Relaxed structures from a DFT study of the rock-salt TiC(001) / bcc Mo(110) junction

They can include metastable forms and reference structures, such as a clean host or a free molecule. Learned potentials proposed many of the starting structures, and made any amorphous part.

The stack (25 C, 34 Mo and 25 Ti atoms), relaxed in r2SCAN under constraints:
84
Lattice="4.3917 0 0 -2.1959 10.9233 0 0 0 33" pbc="T T F"
C 0 0 6.5
Ti 2.196 0 6.5
Ti 0 2.185 6.5
C 2.196 2.185 6.5
C 0 4.369 6.5
Ti 2.196 4.369 6.5
Ti 0 6.554 6.5
C 2.196 6.554 6.5
C 0 8.739 6.5
Ti 2.196 8.739 6.5
Ti 0 0 8.651
C 2.196 0 8.651
C 0 2.185 8.651
Ti 2.196 2.185 8.651
Ti 0 4.369 8.651
C 2.196 4.369 8.651
C 0 6.554 8.651
Ti 2.196 6.554 8.651
Ti 0 8.739 8.651
C 2.196 8.739 8.651
C 0 0 10.836
Ti 2.196 0 10.802
Ti 0 2.181 10.793
C 2.196 2.171 10.799
C 0 4.359 10.774
Ti 2.196 4.357 10.781
Ti 0 6.566 10.78
C 2.196 6.564 10.774
Ti 2.195 8.743 10.793
C 0 8.752 10.799
Ti 0 0 12.917
Ti 0 4.371 12.881
C 2.195 4.367 12.898
C 0 6.557 12.898
Ti 2.196 6.553 12.881
C 0 2.16 12.969
Ti 2.196 2.161 12.96
Ti -0.001 8.763 12.96
C 2.196 8.763 12.969
C 2.196 0 13.085
Ti 2.195 4.403 14.928
Ti 0 6.52 14.928
Ti 0 2.284 15.023
Ti 2.196 8.639 15.023
C 0 4.402 15.061
C 2.195 6.521 15.061
Ti 2.196 0 15.22
C 2.195 2.245 15.178
C 0 8.678 15.178
C 0 0 15.656
Mo 2.198 2.856 17.243
Mo -0.002 4.646 17.151
Mo 2.197 6.277 17.151
Mo -0.003 8.067 17.243
Mo 0.005 1.336 17.446
Mo 2.191 9.587 17.446
Mo 2.198 1.563 19.549
Mo 0.003 3.13 19.511
Mo 2.194 4.673 19.455
Mo 0.001 6.25 19.455
Mo 2.193 7.793 19.511
Mo -0.003 9.36 19.549
Mo 0 0 19.623
Mo 2.197 3.132 21.749
Mo 0 4.69 21.729
Mo 2.197 6.234 21.729
Mo 0 7.792 21.749
Mo 2.196 0 21.78
Mo 0.001 1.577 21.792
Mo 2.196 9.346 21.792
Mo 0.001 0 24.011
Mo 2.197 1.561 24.011
Mo 0.001 3.121 24.011
Mo 2.197 4.682 24.011
Mo 0.001 6.242 24.011
Mo 2.197 7.803 24.011
Mo 0.001 9.363 24.011
Mo 2.197 0 26.263
Mo 0.001 1.561 26.263
Mo 2.197 3.121 26.263
Mo 0.001 4.682 26.263
Mo 2.197 6.242 26.263
Mo 0.001 7.803 26.263
Mo 2.197 9.363 26.263

The stack (25 C, 35 Mo and 25 Ti atoms), relaxed in r2SCAN under constraints:
85
Lattice="4.3917 0 0 -2.1959 10.9233 0 0 0 33" pbc="T T F"
C 0 0 6.5
Ti 2.196 0 6.5
Ti 0 2.185 6.5
C 2.196 2.185 6.5
C 0 4.369 6.5
Ti 2.196 4.369 6.5
Ti 0 6.554 6.5
C 2.196 6.554 6.5
C 0 8.739 6.5
Ti 2.196 8.739 6.5
Ti 0 0 8.651
C 2.196 0 8.651
C 0 2.185 8.651
Ti 2.196 2.185 8.651
Ti 0 4.369 8.651
C 2.196 4.369 8.651
C 0 6.554 8.651
Ti 2.196 6.554 8.651
Ti 0 8.739 8.651
C 2.196 8.739 8.651
C 0.008 0 10.816
Ti 2.203 0 10.781
Ti 0.001 2.189 10.785
C 2.199 2.178 10.807
C -0.009 4.365 10.786
Ti 2.19 4.368 10.786
Ti -0.006 6.556 10.786
C 2.188 6.559 10.786
C 0.004 8.745 10.807
Ti 2.197 8.734 10.785
Ti 0.028 0 12.881
Ti 2.202 2.179 12.922
Ti -0.024 4.371 12.908
C 2.17 4.361 12.928
C -0.026 6.563 12.929
Ti 2.172 6.553 12.908
Ti 0.007 8.745 12.922
C 2.216 0 12.993
C 0.007 2.167 12.97
C 2.204 8.756 12.97
Ti 2.289 0.002 15.046
Ti 0.013 2.264 15.02
Ti 2.123 4.4 14.966
Ti -0.072 6.522 14.969
Ti 2.211 8.659 15.021
C -0.083 4.392 15.112
C 2.114 6.53 15.113
C 2.21 2.211 15.336
C 0.016 8.713 15.345
C 0.015 -0.001 15.642
Mo -0.429 4.645 17.246
Mo 1.769 6.268 17.245
Mo 3.587 1.455 17.375
Mo 1.6 3.056 17.397
Mo -0.602 7.859 17.403
Mo 1.385 9.459 17.372
Mo -0.874 10.915 17.484
Mo 1.483 1.578 19.629
Mo 3.741 3.127 19.606
Mo 1.6 4.684 19.578
Mo -0.597 6.231 19.576
Mo 1.542 7.787 19.607
Mo -0.717 9.338 19.631
Mo 1.458 10.92 19.656
Mo -0.639 4.681 21.845
Mo 1.556 6.233 21.845
Mo 3.711 1.565 21.867
Mo 1.539 3.13 21.858
Mo -0.659 7.786 21.859
Mo 1.513 9.351 21.866
Mo -0.687 10.92 21.873
Mo 1.533 1.557 24.11
Mo 3.729 3.117 24.11
Mo 1.533 4.678 24.11
Mo -0.663 6.238 24.11
Mo 1.533 7.798 24.11
Mo -0.663 9.359 24.11
Mo 1.533 10.919 24.11
Mo 3.729 1.557 26.363
Mo 1.533 3.117 26.363
Mo -0.663 4.678 26.363
Mo 1.533 6.238 26.363
Mo -0.663 7.798 26.363
Mo 1.533 9.359 26.363
Mo -0.663 10.919 26.363

The stack (25 C, 35 Mo and 25 Ti atoms), relaxed in r2SCAN under constraints:
85
Lattice="4.3917 0 0 -2.1959 10.9233 0 0 0 33" pbc="T T F"
C 0 0 6.5
Ti 2.196 0 6.5
Ti 0 2.185 6.5
C 2.196 2.185 6.5
C 0 4.369 6.5
Ti 2.196 4.369 6.5
Ti 0 6.554 6.5
C 2.196 6.554 6.5
C 0 8.739 6.5
Ti 2.196 8.739 6.5
Ti 0 0 8.651
C 2.196 0 8.651
C 0 2.185 8.651
Ti 2.196 2.185 8.651
Ti 0 4.369 8.651
C 2.196 4.369 8.651
C 0 6.554 8.651
Ti 2.196 6.554 8.651
Ti 0 8.739 8.651
C 2.196 8.739 8.651
C 0.009 0.004 10.816
Ti 0.006 2.189 10.783
C 2.204 2.181 10.817
C -0.003 4.361 10.793
Ti 2.193 4.371 10.788
Ti -0.008 6.554 10.785
C 2.185 6.554 10.781
C -0.004 8.747 10.791
Ti 2.192 8.738 10.787
Ti 0.006 10.919 10.784
Ti 0.027 0.01 12.898
Ti 2.224 2.176 12.894
Ti -0.014 4.37 12.924
C -0.032 6.553 12.911
Ti 2.166 6.555 12.897
Ti -0.015 8.738 12.923
C 2.182 8.754 12.95
C 2.217 0.015 12.993
C 0.022 2.171 12.995
C 2.183 4.352 12.952
Ti -0.082 6.556 14.948
Ti 2.151 4.448 15.003
Ti 2.148 8.663 15
Ti 0.089 2.253 15.053
C 2.104 6.555 15.083
Ti 0.084 10.851 15.051
C -0.05 4.413 15.162
C -0.054 8.694 15.15
C 0.04 0.002 15.574
C 2.235 2.177 15.597
Mo 1.876 6.568 17.211
Mo -0.4 4.937 17.29
Mo -0.388 8.208 17.28
Mo 1.443 0.437 17.417
Mo 3.641 1.789 17.431
Mo 1.615 3.355 17.457
Mo 1.624 9.788 17.458
Mo -0.57 3.467 19.631
Mo 1.688 5.026 19.596
Mo -0.485 6.574 19.56
Mo 1.69 8.119 19.592
Mo -0.569 9.68 19.631
Mo 3.773 0.319 19.663
Mo 1.577 1.904 19.662
Mo 1.669 6.573 21.842
Mo 1.623 0.325 21.881
Mo 3.819 1.899 21.882
Mo 1.64 3.466 21.874
Mo -0.533 5.025 21.854
Mo -0.533 8.122 21.853
Mo 1.639 9.68 21.874
Mo 3.842 0.332 24.117
Mo 1.646 1.892 24.117
Mo -0.55 3.453 24.117
Mo 1.646 5.013 24.117
Mo -0.55 6.574 24.117
Mo 1.646 8.134 24.117
Mo -0.55 9.694 24.117
Mo 1.646 0.332 26.369
Mo 3.842 1.892 26.369
Mo 1.646 3.453 26.369
Mo -0.55 5.013 26.369
Mo 1.646 6.574 26.369
Mo -0.55 8.134 26.369
Mo 1.646 9.694 26.369

One of the parted halves (25 C and 25 Ti atoms), relaxed in r2SCAN with the first 20 atoms held:
50
Lattice="4.3917 0 0 -2.1959 10.9233 0 0 0 33" pbc="T T F"
C 0 0 6.5
Ti 2.196 0 6.5
Ti 0 2.185 6.5
C 2.196 2.185 6.5
C 0 4.369 6.5
Ti 2.196 4.369 6.5
Ti 0 6.554 6.5
C 2.196 6.554 6.5
C 0 8.739 6.5
Ti 2.196 8.739 6.5
Ti 0 0 8.651
C 2.196 0 8.651
C 0 2.185 8.651
Ti 2.196 2.185 8.651
Ti 0 4.369 8.651
C 2.196 4.369 8.651
C 0 6.554 8.651
Ti 2.196 6.554 8.651
Ti 0 8.739 8.651
C 2.196 8.739 8.651
C 0 0.001 10.801
Ti 2.196 0.001 10.797
Ti 0 2.185 10.797
C 2.196 2.185 10.802
C -0.001 4.37 10.802
Ti 2.196 4.37 10.797
Ti 0 6.554 10.797
C 2.196 6.555 10.802
C 0 8.739 10.801
Ti 2.196 8.739 10.797
Ti 0 0.001 12.936
Ti 2.195 2.186 12.936
Ti -0.001 4.37 12.936
Ti 2.196 6.555 12.936
Ti 0 8.74 12.936
C 2.196 0.001 12.963
C 0 2.186 12.963
C 2.195 4.37 12.963
C -0.001 6.555 12.962
C 2.195 8.74 12.963
Ti 2.196 0.002 15.024
Ti -0.001 2.186 15.024
Ti 2.195 4.371 15.024
Ti 0 6.555 15.024
Ti 2.196 8.74 15.024
C -0.001 0.002 15.119
C 2.195 2.186 15.12
C -0.001 4.371 15.12
C 2.195 6.556 15.12
C 0 8.74 15.12

One of the parted halves (35 Mo atoms), relaxed in r2SCAN with the first 14 atoms held:
35
Lattice="4.3917 0 0 -2.1959 10.9233 0 0 0 33" pbc="T T F"
Mo 0.001 0 24.011
Mo 2.197 1.561 24.011
Mo 0.001 3.121 24.011
Mo 2.197 4.682 24.011
Mo 0.001 6.242 24.011
Mo 2.197 7.803 24.011
Mo 0.001 9.363 24.011
Mo 2.197 0 26.263
Mo 0.001 1.561 26.263
Mo 2.197 3.121 26.263
Mo 0.001 4.682 26.263
Mo 2.197 6.242 26.263
Mo 0.001 7.803 26.263
Mo 2.197 9.363 26.263
Mo 2.197 0.001 17.345
Mo 0.001 1.562 17.346
Mo 2.197 3.123 17.345
Mo 0.001 4.683 17.346
Mo 2.197 6.243 17.345
Mo 0.002 7.804 17.346
Mo 2.197 9.365 17.346
Mo 0.001 0.001 19.502
Mo 2.197 1.561 19.502
Mo 0.001 3.122 19.502
Mo 2.197 4.682 19.502
Mo 0.001 6.243 19.502
Mo 2.197 7.803 19.502
Mo 0.001 9.364 19.502
Mo 2.197 0.001 21.76
Mo 0.001 1.561 21.76
Mo 2.197 3.122 21.76
Mo 0.001 4.682 21.76
Mo 2.197 6.243 21.76
Mo 0.001 7.803 21.76
Mo 2.197 9.364 21.76
